Relaxed structures from a DFT study of SiN(C(CH3)(NCH(CH3)2))(CH(CH3)2) adsorbed on Ni/Si-terminated NiSi(111)

They can include metastable forms and reference structures, such as a clean host or a free molecule. Learned potentials proposed many of the starting structures, and made any amorphous part.

A slab (C8H17N2Ni56Si65), relaxed in rev-vdW-DF2 with the first 68 atoms held:
148
Lattice="12.7812 0 0 -2.3901 12.0786 0 0 0 25" pbc="T T F"
Si 12.391 1.375 6
Si 5.402 4.395 6
Si 11.195 7.415 6
Si 4.207 10.434 6
Ni 7.761 0.351 6.214
Ni 0.773 3.371 6.214
Ni 6.566 6.391 6.214
Ni -0.422 9.41 6.214
Si 2.795 2.331 6.349
Si 8.588 5.351 6.349
Si 1.6 8.37 6.349
Si 7.393 11.39 6.349
Si 8.068 2.721 6.425
Si 1.08 5.741 6.425
Si 6.873 8.76 6.425
Si -0.115 11.78 6.425
Ni 10.09 1.681 6.56
Ni 3.102 4.701 6.56
Ni 8.895 7.721 6.56
Ni 1.907 10.74 6.56
Si 5.46 0.657 6.774
Si 11.253 3.677 6.774
Si 4.265 6.697 6.774
Si 10.058 9.716 6.774
Ni 4.741 2.824 7.511
Ni 10.534 5.844 7.511
Ni 3.546 8.863 7.511
Ni 9.339 11.883 7.511
Ni 1.213 1.257 7.78
Ni 7.007 4.277 7.78
Ni 0.018 7.296 7.78
Ni 5.811 10.316 7.78
Si 7.483 0.404 8.517
Si 0.494 3.424 8.517
Si 6.288 6.443 8.517
Si -0.701 9.463 8.517
Ni 8.646 2.4 8.731
Ni 1.658 5.42 8.731
Ni 7.451 8.439 8.731
Ni 0.463 11.459 8.731
Si 10.668 1.36 8.866
Si 3.16 1.75 8.942
Si 3.68 4.379 8.866
Si 8.953 4.77 8.942
Si 9.473 7.399 8.866
Si 1.965 7.789 8.942
Si 2.485 10.419 8.866
Si 7.758 10.809 8.942
Ni 5.182 0.71 9.077
Ni 10.975 3.73 9.077
Ni 3.987 6.749 9.077
Ni 9.78 9.769 9.077
Si 6.345 2.706 9.291
Si -0.643 5.725 9.291
Si 5.15 8.745 9.291
Si -1.838 11.765 9.291
Ni -0.167 1.853 10.028
Ni 5.627 4.873 10.028
Ni -1.362 7.892 10.028
Ni 4.432 10.912 10.028
Ni 9.087 0.286 10.296
Ni 2.099 3.305 10.296
Ni 7.892 6.325 10.296
Ni 0.903 9.345 10.296
Si 8.368 2.453 11.033
Si 1.38 5.472 11.033
Si 7.173 8.492 11.033
Si 0.185 11.512 11.033
Ni 3.73 1.42 11.232
Ni 9.52 4.461 11.239
Ni 2.544 7.457 11.232
Ni 8.335 10.473 11.188
Si 5.739 0.36 11.412
Si 11.535 3.391 11.406
Si 4.577 6.407 11.442
Si 10.337 9.422 11.429
Si 11.025 0.777 11.484
Si 4.035 3.789 11.471
Si 9.82 6.832 11.466
Si 2.848 9.818 11.476
Ni 6.057 2.745 11.581
Ni -0.935 5.768 11.572
Ni 4.886 8.772 11.638
Ni -2.132 11.806 11.577
Si 1.446 1.719 11.793
Si 7.224 4.743 11.751
Si 0.243 7.769 11.785
Si 6.05 10.785 11.778
Ni 7.688 0.876 12.513
Ni 0.702 3.894 12.52
Ni -0.504 9.946 12.526
Ni 6.513 6.944 12.667
Ni 9.944 2.314 12.837
Ni 2.938 5.319 12.835
Ni 1.747 11.37 12.842
Ni 8.748 8.36 12.95
Si 8.13 10.623 13.471
Si 3.397 1.334 13.635
Si 9.182 4.338 13.582
Si 2.147 7.373 13.603
Ni 4.506 3.427 13.702
Ni 10.323 6.456 13.655
Ni 3.226 9.536 13.735
Ni 11.503 0.533 13.779
Si 6.451 2.299 13.946
Ni 6.825 4.59 13.921
Si -0.521 5.338 13.925
Ni 1.048 1.597 13.986
Si 11.903 2.862 14.027
Si 4.865 5.753 14.045
Ni -0.154 7.611 13.981
Ni 5.644 10.634 13.965
Si -1.753 11.393 13.955
Si 3.709 11.88 14.014
Si 4.894 8.178 14.058
Si 10.751 8.874 14.066
Si 2.288 3.511 14.241
Si 9.211 0.592 14.292
Si 1.021 9.573 14.273
Si 8.179 6.436 14.355
Si 7.093 8.792 14.538
H 8.793 4.586 15.973
N 8.239 6.539 16.218
H 6.63 10.588 16.224
N 7.475 8.732 16.326
H 10.793 5.904 16.731
H 9.038 10.896 16.673
C 8.72 5.26 16.844
C 7.937 7.629 16.937
C 7.094 9.994 17.036
H 6.702 4.576 17.253
C 10.142 5.328 17.406
H 10.543 4.304 17.459
C 8.3 10.818 17.485
C 7.685 4.588 17.747
H 5.198 9.165 17.711
H 7.961 11.838 17.724
H 7.99 3.543 17.905
C 5.981 9.846 18.076
H 5.516 10.834 18.219
H 10.215 5.757 18.415
C 8.06 7.617 18.434
H 8.805 10.418 18.376
H 7.585 5.058 18.733
H 8.806 6.899 18.771
H 8.337 8.603 18.811
H 7.092 7.342 18.878
H 6.329 9.5 19.057

A slab (C8H17N2Ni56Si65), relaxed in rev-vdW-DF2 with the first 68 atoms held:
148
Lattice="12.7812 0 0 -2.3901 12.0786 0 0 0 25" pbc="T T F"
Si 12.391 1.375 6
Si 5.402 4.395 6
Si 11.195 7.415 6
Si 4.207 10.434 6
Ni 7.761 0.351 6.214
Ni 0.773 3.371 6.214
Ni 6.566 6.391 6.214
Ni -0.422 9.41 6.214
Si 2.795 2.331 6.349
Si 8.588 5.351 6.349
Si 1.6 8.37 6.349
Si 7.393 11.39 6.349
Si 8.068 2.721 6.425
Si 1.08 5.741 6.425
Si 6.873 8.76 6.425
Si -0.115 11.78 6.425
Ni 10.09 1.681 6.56
Ni 3.102 4.701 6.56
Ni 8.895 7.721 6.56
Ni 1.907 10.74 6.56
Si 5.46 0.657 6.774
Si 11.253 3.677 6.774
Si 4.265 6.697 6.774
Si 10.058 9.716 6.774
Ni 4.741 2.824 7.511
Ni 10.534 5.844 7.511
Ni 3.546 8.863 7.511
Ni 9.339 11.883 7.511
Ni 1.213 1.257 7.78
Ni 7.007 4.277 7.78
Ni 0.018 7.296 7.78
Ni 5.811 10.316 7.78
Si 7.483 0.404 8.517
Si 0.494 3.424 8.517
Si 6.288 6.443 8.517
Si -0.701 9.463 8.517
Ni 8.646 2.4 8.731
Ni 1.658 5.42 8.731
Ni 7.451 8.439 8.731
Ni 0.463 11.459 8.731
Si 10.668 1.36 8.866
Si 3.16 1.75 8.942
Si 3.68 4.379 8.866
Si 8.953 4.77 8.942
Si 9.473 7.399 8.866
Si 1.965 7.789 8.942
Si 2.485 10.419 8.866
Si 7.758 10.809 8.942
Ni 5.182 0.71 9.077
Ni 10.975 3.73 9.077
Ni 3.987 6.749 9.077
Ni 9.78 9.769 9.077
Si 6.345 2.706 9.291
Si -0.643 5.725 9.291
Si 5.15 8.745 9.291
Si -1.838 11.765 9.291
Ni -0.167 1.853 10.028
Ni 5.627 4.873 10.028
Ni -1.362 7.892 10.028
Ni 4.432 10.912 10.028
Ni 9.087 0.286 10.296
Ni 2.099 3.305 10.296
Ni 7.892 6.325 10.296
Ni 0.903 9.345 10.296
Si 8.368 2.453 11.033
Si 1.38 5.472 11.033
Si 7.173 8.492 11.033
Si 0.185 11.512 11.033
Ni 3.73 1.42 11.232
Ni 9.521 4.461 11.238
Ni 2.543 7.46 11.233
Ni 8.336 10.473 11.184
Si 5.738 0.358 11.413
Si 11.536 3.392 11.406
Si 4.568 6.405 11.434
Si 10.336 9.421 11.43
Si 11.025 0.779 11.484
Si 4.033 3.788 11.471
Si 9.819 6.831 11.469
Si 2.85 9.817 11.478
Ni 6.055 2.743 11.579
Ni -0.936 5.768 11.574
Ni 4.891 8.774 11.646
Ni -2.132 11.807 11.578
Si 7.229 4.737 11.748
Si 1.446 1.72 11.794
Si 0.243 7.769 11.786
Si 6.051 10.789 11.78
Ni 7.687 0.878 12.513
Ni 0.7 3.897 12.524
Ni -0.503 9.946 12.527
Ni 6.504 6.925 12.628
Ni 9.943 2.318 12.837
Ni 2.937 5.32 12.837
Ni 1.75 11.368 12.843
Ni 8.739 8.357 12.946
Si 8.132 10.623 13.462
Si 3.398 1.333 13.636
Si 9.185 4.348 13.584
Si 2.151 7.374 13.606
Ni 4.506 3.428 13.703
Ni 10.317 6.463 13.663
Ni 3.237 9.528 13.736
Ni 11.502 0.535 13.778
Si 6.452 2.301 13.944
Ni 6.825 4.595 13.918
Si -0.532 5.34 13.931
Ni 1.047 1.597 13.986
Si 11.902 2.862 14.028
Si 4.87 5.758 14.034
Ni -0.154 7.613 13.982
Ni 5.647 10.633 13.968
Si -1.759 11.393 13.956
Si 3.712 11.877 14.017
Si 4.92 8.179 14.077
Si 10.749 8.874 14.059
Si 2.289 3.51 14.24
Si 9.211 0.589 14.286
Si 1.029 9.571 14.269
Si 8.159 6.451 14.353
Si 7.112 8.814 14.577
H 8.769 4.594 15.969
N 8.261 6.561 16.215
H 7.153 10.778 16.195
N 7.635 8.797 16.33
C 8.663 5.258 16.844
H 10.759 5.839 16.91
C 8.099 7.687 16.925
H 9.561 10.564 16.935
C 7.435 10.109 17.027
H 6.616 4.578 17.051
H 5.334 9.729 17.413
H 10.41 4.212 17.524
C 10.045 5.25 17.506
C 8.708 10.721 17.614
C 7.533 4.625 17.657
H 8.559 11.808 17.703
H 7.818 3.593 17.916
C 6.213 10.12 17.947
H 5.996 11.162 18.227
C 8.492 7.731 18.374
H 9.566 7.958 18.448
H 10.051 5.621 18.538
H 7.304 5.154 18.593
H 8.97 10.339 18.609
H 8.316 6.773 18.865
H 7.943 8.501 18.915
H 6.341 9.545 18.875

A slab (C8H17N2Ni56Si65), relaxed in rev-vdW-DF2 with the first 68 atoms held:
148
Lattice="12.7812 0 0 -2.3901 12.0786 0 0 0 25" pbc="T T F"
Si 12.391 1.375 6
Si 5.402 4.395 6
Si 11.195 7.415 6
Si 4.207 10.434 6
Ni 7.761 0.351 6.214
Ni 0.773 3.371 6.214
Ni 6.566 6.391 6.214
Ni -0.422 9.41 6.214
Si 2.795 2.331 6.349
Si 8.588 5.351 6.349
Si 1.6 8.37 6.349
Si 7.393 11.39 6.349
Si 8.068 2.721 6.425
Si 1.08 5.741 6.425
Si 6.873 8.76 6.425
Si -0.115 11.78 6.425
Ni 10.09 1.681 6.56
Ni 3.102 4.701 6.56
Ni 8.895 7.721 6.56
Ni 1.907 10.74 6.56
Si 5.46 0.657 6.774
Si 11.253 3.677 6.774
Si 4.265 6.697 6.774
Si 10.058 9.716 6.774
Ni 4.741 2.824 7.511
Ni 10.534 5.844 7.511
Ni 3.546 8.863 7.511
Ni 9.339 11.883 7.511
Ni 1.213 1.257 7.78
Ni 7.007 4.277 7.78
Ni 0.018 7.296 7.78
Ni 5.811 10.316 7.78
Si 7.483 0.404 8.517
Si 0.494 3.424 8.517
Si 6.288 6.443 8.517
Si -0.701 9.463 8.517
Ni 8.646 2.4 8.731
Ni 1.658 5.42 8.731
Ni 7.451 8.439 8.731
Ni 0.463 11.459 8.731
Si 10.668 1.36 8.866
Si 3.16 1.75 8.942
Si 3.68 4.379 8.866
Si 8.953 4.77 8.942
Si 9.473 7.399 8.866
Si 1.965 7.789 8.942
Si 2.485 10.419 8.866
Si 7.758 10.809 8.942
Ni 5.182 0.71 9.077
Ni 10.975 3.73 9.077
Ni 3.987 6.749 9.077
Ni 9.78 9.769 9.077
Si 6.345 2.706 9.291
Si -0.643 5.725 9.291
Si 5.15 8.745 9.291
Si -1.838 11.765 9.291
Ni -0.167 1.853 10.028
Ni 5.627 4.873 10.028
Ni -1.362 7.892 10.028
Ni 4.432 10.912 10.028
Ni 9.087 0.286 10.296
Ni 2.099 3.305 10.296
Ni 7.892 6.325 10.296
Ni 0.903 9.345 10.296
Si 8.368 2.453 11.033
Si 1.38 5.472 11.033
Si 7.173 8.492 11.033
Si 0.185 11.512 11.033
Ni 3.735 1.412 11.199
Ni 9.521 4.437 11.226
Ni 2.539 7.483 11.229
Ni 8.333 10.484 11.232
Si 5.733 0.36 11.442
Si 11.527 3.373 11.411
Si 4.557 6.42 11.401
Si 10.339 9.418 11.418
Si 11.037 0.756 11.483
Si 4.038 3.803 11.475
Si 9.821 6.804 11.479
Si 2.82 9.859 11.494
Ni 6.052 2.749 11.573
Ni -0.939 5.755 11.572
Ni 4.851 8.796 11.578
Ni -2.091 11.793 11.648
Si 0.255 7.737 11.728
Si 1.453 1.729 11.79
Si 7.239 4.742 11.794
Si 6.037 10.791 11.789
Ni 7.683 0.89 12.532
Ni 0.697 3.896 12.504
Ni 6.496 6.926 12.529
Ni -0.497 9.901 12.556
Ni 9.938 2.309 12.846
Ni 2.961 5.358 12.824
Ni 8.729 8.348 12.841
Ni 1.725 11.393 13.004
Si 3.521 1.583 13.494
Si 9.195 4.362 13.631
Si 2.21 7.393 13.575
Si 7.962 10.403 13.611
Ni 11.454 0.462 13.74
Ni 10.3 6.459 13.712
Ni 3.317 9.501 13.695
Ni 4.524 3.575 13.755
Si 6.432 2.352 13.947
Si -0.549 5.315 13.934
Ni -0.164 7.61 13.888
Si 5.259 8.376 13.933
Ni 1.072 1.618 13.99
Si 11.896 2.821 14.019
Ni 6.844 4.633 13.986
Si 4.916 5.898 14.027
Si 10.672 8.797 14.015
Ni 5.646 10.647 13.986
Si -1.992 11.211 14.084
Si 3.763 11.909 14.062
Si 8.085 6.543 14.247
Si 9.238 0.515 14.266
Si 2.231 3.656 14.27
Si 1.12 9.512 14.323
Si 0.146 11.922 14.738
H 0.747 7.514 15.918
H 3.963 2.394 16.238
N 1.093 9.505 16.189
H 1.311 1.934 16.516
H 3.23 7.905 16.493
N 0.688 11.787 16.498
C 1.077 8.122 16.784
C 1.101 10.595 16.968
H 2.402 6.453 17.095
H 5.075 1.429 17.233
C 4.077 1.894 17.211
C 2.444 7.552 17.176
C 2.982 0.861 17.453
C 1.57 1.444 17.465
H -0.974 8.34 17.458
H 0.822 0.661 17.662
C -0.023 7.926 17.824
H 4.035 2.669 17.991
H -0.167 6.845 17.974
H 2.745 7.787 18.208
H 1.503 2.202 18.26
C 1.632 10.497 18.376
H 3.139 0.446 18.453
H 2.12 9.538 18.536
H 2.381 11.285 18.536
H 0.209 8.367 18.803
H 0.842 10.618 19.132

A slab (C8H17N2Ni56Si65), relaxed in rev-vdW-DF2 with the first 68 atoms held:
148
Lattice="12.7812 0 0 -2.3901 12.0786 0 0 0 25" pbc="T T F"
Si 12.391 1.375 6
Si 5.402 4.395 6
Si 11.195 7.415 6
Si 4.207 10.434 6
Ni 7.761 0.351 6.214
Ni 0.773 3.371 6.214
Ni 6.566 6.391 6.214
Ni -0.422 9.41 6.214
Si 2.795 2.331 6.349
Si 8.588 5.351 6.349
Si 1.6 8.37 6.349
Si 7.393 11.39 6.349
Si 8.068 2.721 6.425
Si 1.08 5.741 6.425
Si 6.873 8.76 6.425
Si -0.115 11.78 6.425
Ni 10.09 1.681 6.56
Ni 3.102 4.701 6.56
Ni 8.895 7.721 6.56
Ni 1.907 10.74 6.56
Si 5.46 0.657 6.774
Si 11.253 3.677 6.774
Si 4.265 6.697 6.774
Si 10.058 9.716 6.774
Ni 4.741 2.824 7.511
Ni 10.534 5.844 7.511
Ni 3.546 8.863 7.511
Ni 9.339 11.883 7.511
Ni 1.213 1.257 7.78
Ni 7.007 4.277 7.78
Ni 0.018 7.296 7.78
Ni 5.811 10.316 7.78
Si 7.483 0.404 8.517
Si 0.494 3.424 8.517
Si 6.288 6.443 8.517
Si -0.701 9.463 8.517
Ni 8.646 2.4 8.731
Ni 1.658 5.42 8.731
Ni 7.451 8.439 8.731
Ni 0.463 11.459 8.731
Si 10.668 1.36 8.866
Si 3.16 1.75 8.942
Si 3.68 4.379 8.866
Si 8.953 4.77 8.942
Si 9.473 7.399 8.866
Si 1.965 7.789 8.942
Si 2.485 10.419 8.866
Si 7.758 10.809 8.942
Ni 5.182 0.71 9.077
Ni 10.975 3.73 9.077
Ni 3.987 6.749 9.077
Ni 9.78 9.769 9.077
Si 6.345 2.706 9.291
Si -0.643 5.725 9.291
Si 5.15 8.745 9.291
Si -1.838 11.765 9.291
Ni -0.167 1.853 10.028
Ni 5.627 4.873 10.028
Ni -1.362 7.892 10.028
Ni 4.432 10.912 10.028
Ni 9.087 0.286 10.296
Ni 2.099 3.305 10.296
Ni 7.892 6.325 10.296
Ni 0.903 9.345 10.296
Si 8.368 2.453 11.033
Si 1.38 5.472 11.033
Si 7.173 8.492 11.033
Si 0.185 11.512 11.033
Ni 3.73 1.42 11.232
Ni 9.519 4.462 11.241
Ni 2.544 7.456 11.231
Ni 8.335 10.473 11.19
Si 5.739 0.36 11.412
Si 11.534 3.391 11.406
Si 4.581 6.407 11.445
Si 10.338 9.423 11.429
Si 11.025 0.776 11.485
Si 4.035 3.789 11.47
Si 9.82 6.833 11.461
Si 2.847 9.819 11.475
Ni 6.057 2.745 11.581
Ni -0.934 5.767 11.571
Ni 4.883 8.771 11.634
Ni -2.132 11.806 11.578
Si 1.446 1.718 11.793
Si 7.222 4.746 11.754
Si 0.243 7.769 11.785
Si 6.05 10.784 11.777
Ni 7.689 0.876 12.512
Ni 0.703 3.893 12.519
Ni -0.504 9.946 12.526
Ni 6.517 6.95 12.682
Ni 9.944 2.313 12.837
Ni 2.938 5.318 12.834
Ni 1.746 11.372 12.841
Ni 8.751 8.362 12.949
Si 8.13 10.622 13.475
Si 3.396 1.335 13.635
Si 9.179 4.333 13.582
Ni 10.328 6.455 13.646
Si 2.145 7.373 13.603
Ni 4.506 3.426 13.702
Ni 3.222 9.539 13.734
Ni 11.503 0.533 13.78
Si 6.451 2.299 13.946
Ni 6.827 4.59 13.928
Si -0.519 5.337 13.923
Ni 1.047 1.596 13.987
Si 11.903 2.862 14.027
Si 4.864 5.75 14.049
Ni -0.155 7.611 13.981
Si 4.882 8.175 14.046
Ni 5.643 10.633 13.964
Si -1.753 11.393 13.957
Si 3.708 11.882 14.013
Si 10.752 8.875 14.067
Si 2.287 3.511 14.242
Si 9.21 0.591 14.293
Si 1.018 9.575 14.274
Si 8.19 6.431 14.355
Si 7.083 8.781 14.52
H 8.958 4.634 15.966
N 8.267 6.544 16.215
H 6.455 10.505 16.209
N 7.411 8.703 16.318
H 10.854 6.079 16.735
H 8.822 10.958 16.724
C 8.829 5.298 16.839
C 7.907 7.617 16.933
C 6.932 9.93 17.03
H 6.862 4.471 17.23
C 10.241 5.462 17.409
H 10.709 4.468 17.469
C 8.072 10.823 17.518
H 5.073 8.977 17.639
C 7.838 4.551 17.731
H 7.663 11.817 17.758
H 8.216 3.529 17.89
C 5.801 9.702 18.034
H 5.271 10.656 18.173
H 10.279 5.899 18.416
C 8.001 7.6 18.432
H 8.581 10.446 18.416
H 7.696 5.01 18.718
H 8.784 6.928 18.778
H 8.205 8.598 18.823
H 7.045 7.257 18.853
H 6.14 9.366 19.022
